Relaxed crystal structures

LaFe3CoB4 (Pc), relaxed in r2SCAN:
{"group": "Pn", "cell": {"a": 7.122, "b": 3.843, "c": 7.15, "beta": 89.52}, "sites": [["La", "2a", 0.25, 0.7662, 0.25], ["Co", "2a", 0.1312, 0.1419, 0.6089], ["Fe", "2a", 0.3619, 0.144, 0.8836], ["Fe", "2a", 0.1165, 0.6414, 0.8635], ["Fe", "2a", 0.3802, 0.6388, 0.6387], ["B", "2a", 0.0477, 0.6438, 0.583], ["B", "2a", 0.4519, 0.6459, 0.9136], ["B", "2a", 0.0824, 0.1447, 0.9545], ["B", "2a", 0.4134, 0.14, 0.5568]]}

LaFe3CoB4 (Pc), no spin, relaxed in r2SCAN:
{"group": "Pn", "cell": {"a": 7.09, "b": 3.763, "c": 7.095, "beta": 90.3}, "sites": [["La", "2a", 0.25, 0.7484, 0.25], ["Co", "2a", 0.1371, 0.1459, 0.6151], ["Fe", "2a", 0.3607, 0.1449, 0.8803], ["Fe", "2a", 0.119, 0.647, 0.8602], ["Fe", "2a", 0.3788, 0.6459, 0.6366], ["B", "2a", 0.0463, 0.6476, 0.586], ["B", "2a", 0.4463, 0.6439, 0.9114], ["B", "2a", 0.0862, 0.1474, 0.9548], ["B", "2a", 0.4159, 0.1457, 0.5487]]}

LaRu2IrBe2 (Cmmm), relaxed in r2SCAN:
{"group": "Cmmm", "cell": {"a": 5.122, "b": 9.877, "c": 3.575}, "sites": [["La", "2a", 0, 0, 0], ["Be", "4i", 0, 0.3402, 0], ["Ir", "2c", 0.5, 0, 0.5], ["Ru", "4f", 0.25, 0.25, 0.5]]}

LaIr3PtBe4 (I4mm), relaxed in r2SCAN:
{"group": "I4mm", "cell": {"a": 3.98, "c": 16.018}, "sites": [["La", "2a", 0, 0, 0], ["Pt", "2a", 0, 0, 0.5889], ["Ir", "2a", 0, 0, 0.4244], ["Ir", "2a", 0, 0, 0.252], ["Ir", "2a", 0, 0, 0.7608], ["Be", "4b", 0, 0.5, 0.1793], ["Be", "4b", 0, 0.5, 0.3358]]}

LaIr3PtBe4 (Imm2), no spin, relaxed in r2SCAN:
{"group": "Imm2", "cell": {"a": 4.007, "b": 4.031, "c": 15.606}, "sites": [["La", "2a", 0, 0, 0], ["Be", "2a", 0, 0, 0.5978], ["Be", "2a", 0, 0, 0.408], ["Be", "2a", 0, 0, 0.2479], ["Be", "2a", 0, 0, 0.7632], ["Pt", "2b", 0, 0.5, 0.1622], ["Ir", "2b", 0, 0.5, 0.6621], ["Ir", "2b", 0, 0.5, 0.3449], ["Ir", "2b", 0, 0.5, 0.8428]]}

LaNiIr3Be4 (P4/mmm), relaxed in r2SCAN:
{"group": "P4/mmm", "cell": {"a": 3.842, "c": 8.056}, "sites": [["La", "1a", 0, 0, 0], ["Ir", "2h", 0.5, 0.5, 0.1695], ["Ir", "1b", 0, 0, 0.5], ["Ni", "1d", 0.5, 0.5, 0.5], ["Be", "4i", 0, 0.5, 0.3379]]}

LaIr3PtBe4 (P4/nmm), relaxed in r2SCAN:
{"group": "P4/nmm", "origin": 2, "cell": {"a": 4.014, "c": 15.428}, "sites": [["La", "2c", 0.25, 0.25, 0.7425], ["Pt", "2c", 0.25, 0.25, 0.175], ["Ir", "2c", 0.25, 0.25, 0.995], ["Ir", "4f", 0.75, 0.25, 0.4093], ["Be", "4f", 0.75, 0.25, 0.0789], ["Be", "2c", 0.25, 0.25, 0.3353], ["Be", "2c", 0.25, 0.25, 0.5063]]}
